Relaxed crystal structures

GaBO3 (P6322), relaxed in HSE06:
{"group": "P6_322", "cell": {"a": 4.538, "c": 4.891}, "sites": [["Ga", "2c", "1/3", "2/3", 0.25], ["B", "2a", 0, 0, 0], ["O", "6g", 0.3023, 0, 0]]}
